Relaxed point defects in Sn3GeO8 (Immm)

Each is one defect in a periodic cell, named by the atoms that it adds and removes. Nearby atoms may have rearranged, and its site needn't be the most stable one. Unless it was free, the lattice is the bulk crystal's, which may come from another functional.

One interstitial I atom (Ge8IO64Sn24, charge -1), loosely relaxed in r2SCAN:
97
Lattice="6.2383 6.609 -6.6272 6.2383 6.609 6.6272 6.2383 -6.609 -6.6272" pbc="T T T"
O 12.458 1.344 -9.966
Sn 10.838 0.072 -9.918
O 9.311 -1.251 -9.826
O 11.009 3.266 -8.723
O 13.908 3.266 -8.722
O 7.906 -0.024 -7.911
O 10.8 0.014 -7.861
O 9.347 4.62 -6.761
O 15.569 4.619 -6.76
Sn 7.8 3.297 -6.674
Sn 10.902 3.322 -6.654
Sn 14.011 3.321 -6.652
O 12.458 4.63 -6.716
Sn 7.781 -3.337 -6.643
O 9.337 -1.98 -6.616
Ge 9.333 -0.021 -6.63
Sn 12.458 0.008 -6.605
O 9.354 1.928 -6.643
O 12.457 2.01 -6.636
Ge 9.302 6.554 -6.574
Ge 15.618 6.554 -6.574
O 7.889 -0.106 -5.426
O 10.804 -0.025 -5.375
O 10.815 6.578 -5.39
O 14.105 6.577 -5.39
O 7.87 6.59 -5.347
O 17.048 6.59 -5.348
O 8.028 3.721 -4.71
O 4.751 -3.346 -4.583
O 7.69 -3.346 -4.582
O 11.056 3.344 -4.589
O 13.862 3.346 -4.588
I 6.218 1.917 -4.407
Ge 6.221 -3.33 -3.358
O 6.222 -1.45 -3.4
O 9.365 -1.297 -3.358
Sn 9.406 3.344 -3.371
Sn 15.513 3.343 -3.371
Sn 10.917 6.633 -3.354
Sn 13.998 6.626 -3.353
Sn 9.328 -3.277 -3.314
Sn 10.895 0.032 -3.294
O 9.327 1.32 -3.322
O 12.46 1.367 -3.343
Ge 12.459 3.319 -3.327
O 12.456 5.272 -3.259
Sn 7.838 6.68 -3.29
O 9.378 7.957 -3.343
O 12.46 7.99 -3.325
O 15.535 7.955 -3.343
Ge 12.459 9.946 -3.275
Sn 4.651 -0.077 -3.212
Sn 7.791 -0.074 -3.213
O 6.219 5.398 -3.192
O 9.368 5.359 -3.201
Ge 6.222 3.692 -2.754
O 6.222 0.774 -2.153
O 11.011 3.277 -2.085
O 13.908 3.278 -2.084
O 10.984 9.975 -2.093
O 13.934 9.974 -2.094
O 4.652 3.368 -1.96
O 7.792 3.368 -1.962
O 10.772 6.586 -1.285
O 4.343 -0.119 -1.186
O 8.101 -0.121 -1.187
O 1.606 0.012 -1.228
O 10.836 0.009 -1.228
O 7.878 6.624 -1.234
O 12.457 8.576 -0.426
Sn 6.223 0.037 -0.199
O 6.222 4.595 -0.125
O 12.461 4.559 -0.055
Sn 12.459 6.549 -0.12
O 12.459 1.974 0.013
Sn 10.9 3.275 -0.016
O 9.342 4.628 0.011
Ge 9.347 6.589 -0.002
O 9.326 8.538 -0.013
Sn 10.879 9.91 -0.044
O 12.46 11.184 -0.015
Sn 12.459 13.186 0.01
O 3.096 1.943 0.053
O 9.349 1.942 0.051
Sn 4.64 3.294 0.108
Sn 7.803 3.289 0.107
O 6.221 2.03 0.157
O 10.792 6.501 1.2
O 7.876 6.583 1.253
O 10.653 10.335 1.919
O 4.777 3.364 2.107
O 7.664 3.366 2.105
Sn 9.35 3.331 3.313
O 6.221 5.299 3.325
O 9.314 5.311 3.272
Sn 7.785 6.64 3.333
O 9.355 7.928 3.303

One interstitial I atom (Ge8IO64Sn24, charge +1), loosely relaxed in r2SCAN:
97
Lattice="6.2383 6.609 -6.6272 6.2383 6.609 6.6272 6.2383 -6.609 -6.6272" pbc="T T T"
O 11.107 -0.379 -11.77
Sn 9.358 -3.288 -9.932
O 12.488 1.363 -9.934
Sn 9.377 3.31 -9.916
O 9.36 -1.292 -9.849
Sn 10.96 -0.049 -9.761
O 9.388 1.284 -9.776
O 11.04 3.306 -8.702
O 13.943 3.299 -8.68
O 7.902 0.016 -7.843
O 10.833 0.024 -7.787
Ge 9.348 -0.002 -6.653
O 15.617 4.502 -6.737
O 6.264 4.575 -6.654
O 12.463 4.592 -6.735
O 9.364 4.662 -6.66
O 6.265 -4.6 -6.615
Sn 7.821 -3.319 -6.631
O 6.303 -1.974 -6.628
O 9.364 -1.966 -6.642
Sn 12.502 0.037 -6.584
O 6.307 1.977 -6.607
O 9.369 1.96 -6.616
O 12.433 2.001 -6.577
Sn 7.827 3.312 -6.633
Sn 10.909 3.331 -6.622
Sn 13.982 3.257 -6.6
Sn 6.342 6.59 -6.577
Ge 9.378 6.605 -6.614
Sn 12.433 6.617 -6.55
O 7.935 -0.04 -5.4
O 10.772 -0.029 -5.402
O 7.955 6.583 -5.346
O 10.768 6.591 -5.348
O 13.768 6.296 -5.178
O 4.791 -3.239 -4.576
O 4.781 3.344 -4.566
O 7.716 3.301 -4.569
O 11.013 3.332 -4.55
O 13.938 3.363 -4.557
O 7.735 -3.241 -4.542
Sn 11.023 0.053 -3.46
O 6.246 -1.326 -3.358
Sn 7.734 0.084 -3.429
O 6.205 1.391 -3.364
O 12.539 1.377 -3.39
Ge 6.25 -3.287 -3.31
O 3.139 -1.299 -3.296
Sn 4.677 0.01 -3.292
O 3.134 1.319 -3.315
O 9.384 1.272 -3.275
Ge 6.23 3.343 -3.331
Sn 9.349 3.302 -3.269
Ge 12.489 3.346 -3.31
Sn 7.817 6.615 -3.279
Sn 10.919 6.601 -3.289
Sn 14.003 6.592 -3.256
O 9.368 7.906 -3.291
O 12.454 7.985 -3.26
Sn 9.369 9.887 -3.288
O 6.286 5.266 -3.177
O 9.363 5.302 -3.235
O 12.433 5.249 -3.094
O 9.362 -1.24 -2.945
O 4.778 3.308 -2.069
O 11.066 3.268 -2.086
O 13.945 3.274 -2.066
O 7.62 3.365 -2.112
O 11.037 9.937 -2.057
O 13.939 9.936 -2.083
O 11.122 -0.188 -1.456
O 7.742 -0.021 -1.373
O 1.699 0.006 -1.235
O 4.586 0.033 -1.224
O 7.896 6.651 -1.212
O 10.812 6.669 -1.22
Ge 9.4 -0.632 -1.068
O 9.219 2.372 -0.59
Sn 10.96 3.446 -0.053
O 3.123 1.942 0.03
O 6.27 2.036 0.017
Sn 4.667 3.27 -0.009
Sn 7.715 3.52 -0.039
O 6.136 4.674 0.028
O 9.37 4.778 0.047
Sn 12.469 6.611 -0.007
Ge 9.371 6.661 0.035
O 9.354 8.571 0.044
Sn 10.985 9.819 0.013
I 9.742 1.002 0.807
O 7.91 6.642 1.27
O 10.842 6.655 1.267
O 7.745 3.26 2.033
O 4.758 3.353 2.078
O 6.295 5.252 3.171
Ge 6.256 3.303 3.301
Sn 7.838 6.614 3.332

One interstitial I atom (Ge8IO64Sn24, charge +3), loosely relaxed in r2SCAN:
97
Lattice="6.2383 6.609 -6.6272 6.2383 6.609 6.6272 6.2383 -6.609 -6.6272" pbc="T T T"
Sn 10.883 0.006 -9.953
O 12.412 1.391 -9.959
O 9.358 -1.309 -9.906
O 11.013 3.326 -8.705
O 13.929 3.272 -8.717
O 7.902 0.041 -7.897
O 10.814 0.041 -7.898
O 9.357 -1.895 -6.695
Sn 12.459 -0.008 -6.679
Sn 7.738 3.167 -6.665
Sn 10.979 3.168 -6.665
O 12.459 4.588 -6.656
O 15.596 4.657 -6.663
O 6.278 -4.612 -6.601
Sn 7.738 -3.141 -6.601
Ge 9.358 0.011 -6.649
O 9.359 1.914 -6.627
O 12.55 1.964 -6.626
Sn 14.052 3.319 -6.649
O 9.358 4.469 -6.607
Sn 12.59 6.588 -6.632
Sn 18.603 6.589 -6.631
Ge 9.358 5.81 -5.482
O 7.893 -0.038 -5.419
O 10.824 -0.039 -5.42
O 14.18 6.585 -5.387
O 17.013 6.584 -5.387
O 7.733 6.541 -5.274
O 10.984 6.541 -5.274
O 7.671 -3.267 -4.56
O 4.769 -3.244 -4.58
O 4.794 3.358 -4.571
O 7.708 3.362 -4.601
O 11.006 3.362 -4.601
O 13.921 3.357 -4.571
O 9.358 5.348 -3.663
Sn 4.731 -0.005 -3.532
O 6.255 -1.347 -3.38
Sn 7.81 -0.015 -3.35
Sn 10.907 -0.015 -3.351
O 9.358 1.274 -3.391
O 6.267 1.361 -3.447
O 12.449 1.361 -3.45
Sn 15.596 3.312 -3.363
O 9.358 7.883 -3.394
Ge 6.225 -3.271 -3.329
O 9.358 -1.315 -3.328
Sn 9.357 3.243 -3.332
Ge 6.238 3.309 -3.339
Ge 12.477 3.308 -3.34
Sn 14.071 6.614 -3.325
O 15.596 7.939 -3.347
O 12.542 7.999 -3.332
O 3.12 -1.237 -3.219
O 6.219 5.274 -3.242
O 12.497 5.273 -3.24
Sn 7.702 6.707 -3.215
Sn 11.014 6.706 -3.214
O 4.749 3.207 -2.051
O 13.966 3.207 -2.05
O 7.707 3.297 -2.107
O 11.008 3.297 -2.107
O 11.026 9.879 -2.09
O 13.942 9.934 -2.078
O 1.362 -0.009 -1.442
O 4.879 -0.018 -1.442
O 7.932 0.014 -1.281
O 10.784 0.015 -1.281
O 7.928 6.593 -1.268
O 10.788 6.593 -1.267
I 3.12 0.751 -0.945
O 6.316 4.628 -0.087
O 9.357 4.62 -0.085
O 12.399 4.629 -0.086
Sn 12.496 6.601 -0.05
Ge 9.358 -0.009 -0.034
O 9.357 1.93 -0.014
O 6.197 1.995 0.024
Sn 7.808 3.263 -0.02
Sn 10.906 3.264 -0.021
Sn 4.738 3.468 0.026
Ge 9.358 6.588 -0.05
O 9.358 8.559 -0.013
O 12.404 8.574 0.002
Sn 10.903 9.93 -0.023
O 12.496 11.198 -0.033
O 3.118 2.194 0.385
O 7.906 6.537 1.129
O 10.81 6.537 1.13
O 7.707 3.365 2.047
O 4.806 3.342 2.067
Sn 7.747 6.605 3.094
O 9.359 7.897 3.058
Sn 3.12 3.303 3.296
Ge 6.253 3.338 3.299
Sn 9.358 3.337 3.291
O 6.224 5.262 3.251

One interstitial I atom (Ge8IO64Sn24, charge +5), loosely relaxed in r2SCAN:
97
Lattice="6.2383 6.609 -6.6272 6.2383 6.609 6.6272 6.2383 -6.609 -6.6272" pbc="T T T"
O 12.432 1.391 -10.062
Sn 10.885 0.037 -9.958
Sn 9.358 -3.238 -9.913
O 9.357 -1.271 -9.905
O 11.044 3.296 -8.753
O 13.905 3.266 -8.727
O 7.883 0.013 -7.905
O 10.833 0.013 -7.905
O 9.358 4.484 -6.861
O 9.358 -1.973 -6.698
Ge 9.358 -0.041 -6.657
O 9.359 1.867 -6.69
Sn 7.755 3.118 -6.748
Sn 10.962 3.119 -6.747
Sn 14.046 3.324 -6.655
O 6.283 4.57 -6.662
O 12.434 4.57 -6.661
O 15.596 4.655 -6.694
Sn 7.723 -3.184 -6.612
Sn 12.571 6.565 -6.568
Sn 18.621 6.565 -6.568
O 6.268 -4.626 -6.511
O 6.175 1.964 -6.547
O 12.541 1.964 -6.548
O 7.903 -0.068 -5.422
O 10.813 -0.068 -5.422
O 7.988 6.382 -5.387
O 10.728 6.382 -5.387
O 14.197 6.582 -5.389
O 16.995 6.583 -5.389
Ge 9.358 5.058 -5.143
O 8.023 3.628 -4.708
O 10.693 3.627 -4.709
O 7.716 -3.273 -4.584
O 4.751 -3.176 -4.576
O 4.754 3.314 -4.552
O 13.962 3.314 -4.551
Sn 4.764 0.041 -3.523
O 6.31 1.433 -3.537
O 12.406 1.432 -3.538
Ge 6.242 -3.267 -3.365
O 6.249 -1.325 -3.372
O 9.358 1.268 -3.415
O 6.245 5.292 -3.35
O 9.358 7.928 -3.419
O 12.523 8.001 -3.435
O 15.596 7.968 -3.353
Sn 9.358 -3.281 -3.297
O 9.358 -1.305 -3.292
Sn 7.814 -0.017 -3.347
Sn 10.902 -0.018 -3.347
Ge 6.172 3.366 -3.287
Ge 12.543 3.366 -3.287
O 9.358 5.34 -3.319
O 12.471 5.291 -3.349
Sn 14.068 6.646 -3.331
Sn 7.738 6.741 -3.272
Sn 10.978 6.741 -3.273
Sn 9.358 3.18 -3.105
O 3.12 -1.168 -3.047
O 3.12 1.278 -2.941
O 7.628 3.274 -2.102
O 11.088 3.272 -2.103
O 11.049 9.875 -2.1
O 13.911 9.905 -2.126
O 4.783 3.301 -2.046
O 13.932 3.299 -2.046
O 4.943 0.258 -1.457
O 7.899 0.023 -1.274
O 10.816 0.022 -1.274
O 7.894 6.648 -1.283
O 10.822 6.649 -1.284
I 3.12 0.306 -0.821
O 9.358 4.632 -0.162
Ge 9.358 -0.018 -0.063
O 3.12 2.048 -0.148
O 9.358 1.951 -0.091
O 6.32 4.623 -0.066
O 12.396 4.623 -0.067
Ge 9.359 6.612 -0.106
Sn 7.807 3.27 0.019
Sn 10.91 3.271 0.018
Sn 4.754 3.424 0.015
Sn 6.228 6.595 -0.034
Sn 12.489 6.595 -0.035
O 9.358 8.576 -0.021
Sn 10.908 9.934 -0.029
O 6.21 1.983 0.116
O 7.959 6.58 1.158
O 10.759 6.579 1.158
O 4.762 3.336 2.043
O 7.727 3.433 2.051
Sn 7.715 6.651 3.104
Ge 6.235 3.343 3.263
Sn 9.358 3.365 3.303
O 6.229 5.284 3.255
O 7.533 6.869 5.169

One interstitial I atom (Ge8IO64Sn24, charge +2, atomic moments summing to 0.8 μB), loosely relaxed in r2SCAN:
97
Lattice="6.2383 6.609 -6.6272 6.2383 6.609 6.6272 6.2383 -6.609 -6.6272" pbc="T T T"
Sn 9.362 -3.287 -9.926
O 9.359 -1.282 -9.878
O 12.49 1.359 -9.915
Sn 9.375 3.314 -9.916
O 9.39 1.28 -9.795
Sn 10.971 -0.05 -9.749
O 11.045 3.325 -8.706
O 13.943 3.317 -8.681
O 7.904 0.013 -7.817
O 10.827 0.01 -7.78
O 15.613 4.492 -6.719
O 12.493 4.603 -6.667
O 9.367 4.667 -6.652
Sn 7.802 -3.348 -6.628
O 6.317 -1.97 -6.619
O 9.348 -1.976 -6.628
Sn 6.232 0.007 -6.612
Ge 9.354 -0.01 -6.631
Sn 12.501 0.029 -6.583
O 6.31 1.978 -6.608
O 9.377 1.962 -6.618
O 12.426 1.996 -6.596
Sn 13.99 3.221 -6.607
Sn 7.832 3.31 -6.631
Sn 10.916 3.34 -6.625
Sn 6.353 6.581 -6.59
Ge 9.381 6.606 -6.614
Sn 12.424 6.62 -6.577
O 7.937 -0.034 -5.391
O 10.778 -0.035 -5.39
O 10.789 6.601 -5.352
O 7.955 6.597 -5.35
O 17.327 6.299 -5.16
O 13.869 6.451 -5.199
O 4.771 -3.29 -4.596
O 7.712 3.298 -4.566
O 11.021 3.315 -4.558
O 4.783 3.351 -4.564
O 13.95 3.361 -4.563
O 7.726 -3.267 -4.545
O 6.241 -1.331 -3.379
Sn 7.727 0.092 -3.431
Sn 11.025 0.071 -3.447
O 6.197 1.392 -3.36
O 12.543 1.385 -3.377
Ge 6.248 -3.294 -3.317
O 3.135 -1.3 -3.306
Sn 4.672 0.008 -3.298
O 3.135 1.322 -3.314
O 9.38 1.275 -3.265
Ge 6.234 3.339 -3.326
Sn 9.358 3.306 -3.293
Ge 12.494 3.342 -3.323
O 9.366 5.304 -3.257
Sn 7.82 6.614 -3.282
Sn 10.918 6.604 -3.288
O 9.37 7.903 -3.284
O 12.459 7.98 -3.253
Sn 9.369 9.879 -3.296
O 6.289 5.262 -3.2
O 12.456 5.26 -3.193
Sn 14.005 6.601 -3.195
O 9.366 -1.245 -2.949
O 4.782 3.319 -2.066
O 7.645 3.346 -2.103
O 11.066 3.312 -2.093
O 13.938 3.287 -2.063
O 11.033 9.943 -2.053
O 13.94 9.932 -2.083
O 11.077 -0.118 -1.417
O 7.736 -0.032 -1.376
O 1.702 0.015 -1.238
O 4.582 0.021 -1.232
O 7.896 6.645 -1.215
O 10.823 6.635 -1.22
Ge 9.385 -0.688 -1.108
O 9.279 2.33 -0.536
Sn 10.956 3.494 -0.061
O 3.121 1.938 0.026
O 6.275 2.031 0.006
O 12.426 1.996 0.021
Sn 4.663 3.277 -0.004
Sn 7.722 3.51 -0.048
O 6.143 4.666 0.031
O 9.354 4.772 0.036
Ge 9.367 6.657 0.026
O 9.366 8.557 0.029
Sn 10.989 9.812 0.018
O 12.499 11.188 -0.025
I 9.608 0.921 0.844
O 7.909 6.647 1.266
O 10.834 6.642 1.263
O 7.746 3.251 2.027
O 4.765 3.346 2.082
O 6.286 5.261 3.204
Ge 6.254 3.306 3.306
Sn 7.84 6.617 3.327

One interstitial I atom (Ge8IO64Sn24, charge +4, atomic moments summing to 0.8 μB), loosely relaxed in r2SCAN:
97
Lattice="6.2383 6.609 -6.6272 6.2383 6.609 6.6272 6.2383 -6.609 -6.6272" pbc="T T T"
O 12.426 1.401 -10.038
O 9.358 -1.273 -9.887
Sn 10.885 0.038 -9.945
O 11.038 3.305 -8.746
O 13.91 3.28 -8.731
O 7.89 0.022 -7.894
O 10.826 0.024 -7.894
O 9.357 4.48 -6.836
O 9.358 -1.96 -6.695
O 9.358 1.869 -6.673
Sn 7.756 3.122 -6.734
Sn 10.959 3.123 -6.734
Sn 14.041 3.325 -6.663
O 6.286 4.567 -6.674
O 12.43 4.567 -6.673
O 15.596 4.653 -6.684
Sn 7.737 -3.197 -6.627
Ge 9.358 -0.039 -6.644
O 6.176 1.959 -6.561
O 12.539 1.959 -6.56
Sn 12.566 6.561 -6.558
Sn 18.626 6.56 -6.558
O 6.27 -4.63 -6.508
O 7.903 -0.066 -5.413
O 10.814 -0.065 -5.413
O 14.195 6.576 -5.378
O 16.998 6.577 -5.377
O 7.935 6.36 -5.302
O 10.782 6.361 -5.302
Ge 9.359 5.11 -5.141
O 7.999 3.621 -4.69
O 10.711 3.622 -4.693
O 7.706 -3.264 -4.587
O 4.752 -3.19 -4.579
O 4.797 3.389 -4.577
O 13.919 3.39 -4.576
O 6.313 1.439 -3.553
O 12.404 1.44 -3.554
Sn 4.743 0.074 -3.528
Ge 6.238 -3.253 -3.363
O 6.237 -1.315 -3.393
O 9.358 1.264 -3.402
Sn 15.597 3.368 -3.359
O 9.358 7.93 -3.398
O 12.528 8.009 -3.411
Sn 9.358 -3.278 -3.319
O 9.358 -1.302 -3.293
Sn 7.806 -0.016 -3.336
Sn 10.91 -0.016 -3.336
Ge 6.18 3.371 -3.291
Ge 12.539 3.37 -3.288
O 6.234 5.294 -3.279
O 9.357 5.333 -3.303
O 12.481 5.293 -3.278
Sn 14.069 6.647 -3.318
Sn 7.731 6.744 -3.253
Sn 10.985 6.743 -3.253
O 15.596 7.972 -3.346
O 3.12 -1.168 -3.092
Sn 9.358 3.183 -3.119
O 4.761 3.247 -2.065
O 13.958 3.246 -2.064
O 7.633 3.255 -2.097
O 11.083 3.254 -2.098
O 11.045 9.888 -2.104
O 13.917 9.914 -2.119
O 4.988 0.202 -1.456
O 7.904 0.016 -1.264
O 10.812 0.017 -1.264
O 7.899 6.654 -1.274
O 10.817 6.654 -1.274
I 3.12 0.345 -0.84
O 9.358 4.616 -0.17
Ge 9.358 -0.019 -0.056
O 9.358 1.943 -0.071
O 6.306 4.61 -0.095
O 12.41 4.61 -0.095
Ge 9.358 6.605 -0.088
O 3.12 2.066 -0.003
Sn 7.802 3.264 0.016
Sn 10.914 3.264 0.016
Sn 4.741 3.412 -0.001
Sn 6.225 6.584 -0.03
Sn 12.491 6.584 -0.03
O 9.358 8.576 0.001
Sn 10.913 9.934 -0.037
O 6.208 1.979 0.12
O 7.938 6.526 1.142
O 10.779 6.526 1.142
O 4.772 3.345 2.04
O 7.725 3.42 2.048
Sn 7.735 6.682 3.099
O 6.241 5.294 3.235
O 9.358 7.952 3.226
Ge 6.24 3.355 3.264
Sn 9.358 3.377 3.3
O 7.489 6.812 5.171
